Relaxed structures: Pnma Sr2Si(001) on P63mc ZnO(11-20)

2 cells of Sr2Si(001) on 3 of ZnO(11-20), with [010] along [0001]; the film is strained by +3.8% and +1.6% in the plane and −1.7% along its normal. The learned potential PET-MAD placed the film on the substrate, for up to three pairs of terminations. DFT then relaxed up to 6 Å on each side of the interface, with the rest of the substrate held and the rest of the film rigid, and the same atoms of each slab alone.

The interface (84 O, 20 Si, 40 Sr and 84 Zn atoms), relaxed in r2SCAN+rVV10:
228
Lattice="5.2019 0 0 0 16.7942 0 0 0 57.6" pbc="T T F"
O 3.242 0.98 6.619
O 0.642 4.628 6.622
O 3.242 6.578 6.619
O 0.642 10.227 6.622
O 3.242 12.176 6.619
O 0.642 15.825 6.622
Zn 5.065 0.711 6.865
Zn 2.465 4.895 6.867
Zn 5.065 6.309 6.865
Zn 2.465 10.493 6.867
Zn 5.065 11.907 6.865
Zn 2.465 16.091 6.867
O 0.631 1.843 8.241
Zn 2.601 1.911 8.19
Zn 0 3.692 8.188
O 3.232 3.761 8.24
O 0.631 7.442 8.241
Zn 2.601 7.509 8.19
Zn 0 9.29 8.188
O 3.232 9.359 8.24
O 0.631 13.04 8.241
Zn 2.601 13.107 8.19
Zn 0 14.888 8.188
O 3.232 14.957 8.24
O 3.218 0.95 9.837
O 0.618 4.651 9.838
O 3.218 6.548 9.837
O 0.618 10.249 9.838
O 3.218 12.146 9.837
O 0.618 15.847 9.838
Zn 5.193 0.916 9.871
Zn 2.592 4.683 9.872
Zn 5.193 6.514 9.871
Zn 2.592 10.281 9.872
Zn 5.193 12.112 9.871
Zn 2.592 15.879 9.872
O 0.627 1.866 11.46
Zn 2.603 1.866 11.46
Zn 0.002 3.732 11.46
O 3.228 3.732 11.46
O 0.627 7.464 11.46
Zn 2.603 7.464 11.46
Zn 0.002 9.33 11.46
O 3.228 9.33 11.46
O 0.627 13.062 11.46
Zn 2.603 13.062 11.46
Zn 0.002 14.928 11.46
O 3.228 14.928 11.46
Zn 0.002 0.933 13.076
O 3.228 0.933 13.076
O 0.627 4.665 13.076
Zn 2.603 4.665 13.076
Zn 0.002 6.531 13.076
O 3.228 6.531 13.076
O 0.627 10.263 13.076
Zn 2.603 10.263 13.076
Zn 0.002 12.129 13.076
O 3.228 12.129 13.076
O 0.627 15.861 13.076
Zn 2.603 15.861 13.076
O 0.627 1.866 14.692
Zn 2.603 1.866 14.692
Zn 0.002 3.732 14.692
O 3.228 3.732 14.692
O 0.627 7.464 14.692
Zn 2.603 7.464 14.692
Zn 0.002 9.33 14.692
O 3.228 9.33 14.692
O 0.627 13.062 14.692
Zn 2.603 13.062 14.692
Zn 0.002 14.928 14.692
O 3.228 14.928 14.692
Zn 0.002 0.933 16.308
O 3.228 0.933 16.308
O 0.627 4.665 16.308
Zn 2.603 4.665 16.308
Zn 0.002 6.531 16.308
O 3.228 6.531 16.308
O 0.627 10.263 16.308
Zn 2.603 10.263 16.308
Zn 0.002 12.129 16.308
O 3.228 12.129 16.308
O 0.627 15.861 16.308
Zn 2.603 15.861 16.308
O 0.627 1.866 17.924
Zn 2.603 1.866 17.924
Zn 0.002 3.732 17.924
O 3.228 3.732 17.924
O 0.627 7.464 17.924
Zn 2.603 7.464 17.924
Zn 0.002 9.33 17.924
O 3.228 9.33 17.924
O 0.627 13.062 17.924
Zn 2.603 13.062 17.924
Zn 0.002 14.928 17.924
O 3.228 14.928 17.924
Zn 0.002 0.933 19.54
O 3.228 0.933 19.54
O 0.627 4.665 19.54
Zn 2.603 4.665 19.54
Zn 0.002 6.531 19.54
O 3.228 6.531 19.54
O 0.627 10.263 19.54
Zn 2.603 10.263 19.54
Zn 0.002 12.129 19.54
O 3.228 12.129 19.54
O 0.627 15.861 19.54
Zn 2.603 15.861 19.54
O 0.627 1.866 21.156
Zn 2.603 1.866 21.156
Zn 0.002 3.732 21.156
O 3.228 3.732 21.156
O 0.627 7.464 21.156
Zn 2.603 7.464 21.156
Zn 0.002 9.33 21.156
O 3.228 9.33 21.156
O 0.627 13.062 21.156
Zn 2.603 13.062 21.156
Zn 0.002 14.928 21.156
O 3.228 14.928 21.156
Zn 5.139 0.926 22.739
O 0.639 4.683 22.722
O 3.266 12.119 22.738
O 3.158 0.968 22.83
Zn 2.608 4.664 22.781
O 3.244 6.519 22.787
Zn 0.016 6.553 22.775
Zn 2.636 10.242 22.768
O 0.668 10.275 22.769
Zn 0.035 12.118 22.757
O 0.586 15.855 22.789
Zn 2.567 15.89 22.76
Zn 5.121 3.693 24.208
Zn 2.611 13.113 24.235
O 3.354 9.286 24.308
O 0.484 1.828 24.387
Zn 2.672 7.442 24.432
O 0.702 7.467 24.367
Zn 0.117 9.326 24.409
O 0.638 13.088 24.413
Zn 5.116 14.94 24.372
Zn 2.459 1.901 24.452
O 3.149 3.765 24.485
O 3.132 14.988 24.451
O 0.53 4.739 25.765
O 3.314 12.099 25.845
Zn 0.055 11.943 25.905
Zn 4.937 0.944 26.016
Zn 0.011 6.635 26.004
O 0.875 10.2 26.016
Zn 2.806 10.166 25.959
O 2.951 0.994 26.138
Zn 2.431 4.83 26.061
O 0.414 15.87 26.066
Zn 2.4 15.938 26.075
O 3.263 6.638 26.15
Zn 4.619 3.774 26.905
Zn 2.237 13.112 26.965
O 0.245 2.161 27.423
O 3.853 9.499 27.423
Zn 4.832 14.766 27.422
O 0.91 7.051 27.64
O 2.949 14.756 27.601
O 0.484 13.023 27.67
O 2.937 3.844 27.782
Zn 2.801 7.887 27.751
Zn 0.477 8.983 27.801
Zn 2.082 1.712 27.857
Sr 4.42 11.318 29.069
Sr 1.777 5.512 29.384
Sr 4.438 2.531 29.573
Si 1.823 9.234 29.844
Sr 1.915 14.344 29.801
Si 1.891 0.733 30.097
Sr 4.387 8.106 31.28
Sr 4.505 16.467 31.554
Si 4.499 4.96 31.678
Si 4.445 13.326 31.669
Sr 1.846 11.105 32.338
Sr 1.853 2.742 32.488
Sr 1.806 6.772 33.673
Sr 1.877 15.163 33.812
Si 4.447 0.693 34.481
Si 4.447 9.09 34.481
Sr 4.446 4.003 34.679
Sr 4.446 12.4 34.679
Sr 1.847 1.473 36.152
Sr 1.847 9.87 36.152
Si 1.845 4.789 36.351
Si 1.845 13.186 36.351
Sr 4.448 7.088 37.047
Sr 4.448 15.485 37.047
Sr 4.453 2.885 38.482
Sr 4.453 11.283 38.482
Si 1.849 0.589 39.179
Si 1.849 8.986 39.179
Sr 1.851 5.677 39.374
Sr 1.851 14.074 39.374
Sr 4.449 8.206 40.856
Sr 4.449 16.603 40.856
Si 4.452 4.89 41.051
Si 4.452 13.287 41.051
Sr 1.847 2.592 41.749
Sr 1.847 10.99 41.749
Sr 1.843 6.791 43.179
Sr 1.843 15.188 43.179
Si 4.447 0.693 43.88
Si 4.447 9.09 43.88
Sr 4.446 4.003 44.079
Sr 4.446 12.4 44.079
Sr 1.847 1.473 45.552
Sr 1.847 9.87 45.552
Si 1.845 4.789 45.75
Si 1.845 13.186 45.75
Sr 4.452 7.037 46.446
Sr 4.452 15.434 46.446
Sr 4.454 2.807 47.904
Sr 4.454 11.204 47.904
Si 1.846 0.64 48.719
Sr 1.85 5.797 48.73
Si 1.846 9.037 48.719
Sr 1.85 14.194 48.73
Si 4.448 4.836 50.252
Si 4.448 13.233 50.252
Sr 4.447 7.996 50.441
Sr 4.447 16.393 50.441
Sr 1.848 3.099 50.995
Sr 1.848 11.496 50.995

The strained slab of Pnma Sr2Si(001) alone (20 Si and 40 Sr atoms), relaxed in r2SCAN+rVV10:
60
Lattice="5.2019 0 0 0 16.7942 0 0 0 35.84" pbc="T T F"
Sr 4.414 2.416 7.04
Sr 4.414 10.816 7.047
Sr 1.811 5.92 7.619
Sr 1.813 14.316 7.621
Si 1.814 0.702 7.802
Si 1.813 9.1 7.805
Si 4.412 4.873 9.32
Sr 4.415 8.12 9.317
Si 4.413 13.273 9.324
Sr 4.415 16.522 9.317
Sr 1.815 2.708 10.149
Sr 1.812 11.104 10.153
Sr 1.819 6.873 11.607
Sr 1.817 15.268 11.606
Si 4.419 0.733 12.293
Si 4.419 9.13 12.293
Sr 4.417 4.043 12.492
Sr 4.417 12.44 12.492
Sr 1.819 1.513 13.964
Sr 1.819 9.91 13.964
Si 1.817 4.829 14.163
Si 1.817 13.226 14.163
Sr 4.42 7.128 14.859
Sr 4.42 15.525 14.859
Sr 4.425 2.925 16.294
Sr 4.425 11.323 16.294
Si 1.821 0.629 16.991
Si 1.821 9.026 16.991
Sr 1.822 5.717 17.186
Sr 1.822 14.114 17.186
Sr 4.421 8.246 18.668
Sr 4.421 16.643 18.668
Si 4.424 4.93 18.863
Si 4.424 13.327 18.863
Sr 1.819 2.633 19.561
Sr 1.819 11.03 19.561
Sr 1.814 6.831 20.991
Sr 1.814 15.228 20.991
Si 4.419 0.733 21.692
Si 4.419 9.13 21.692
Sr 4.417 4.043 21.891
Sr 4.417 12.44 21.891
Sr 1.819 1.513 23.364
Sr 1.819 9.91 23.364
Si 1.817 4.829 23.563
Si 1.817 13.226 23.563
Sr 4.424 7.077 24.258
Sr 4.424 15.474 24.258
Sr 4.426 2.847 25.716
Sr 4.426 11.244 25.716
Si 1.818 0.68 26.532
Sr 1.822 5.837 26.542
Si 1.818 9.077 26.532
Sr 1.822 14.234 26.542
Si 4.42 4.876 28.064
Si 4.42 13.273 28.064
Sr 4.418 8.036 28.253
Sr 4.418 16.433 28.253
Sr 1.819 3.139 28.807
Sr 1.819 11.536 28.807
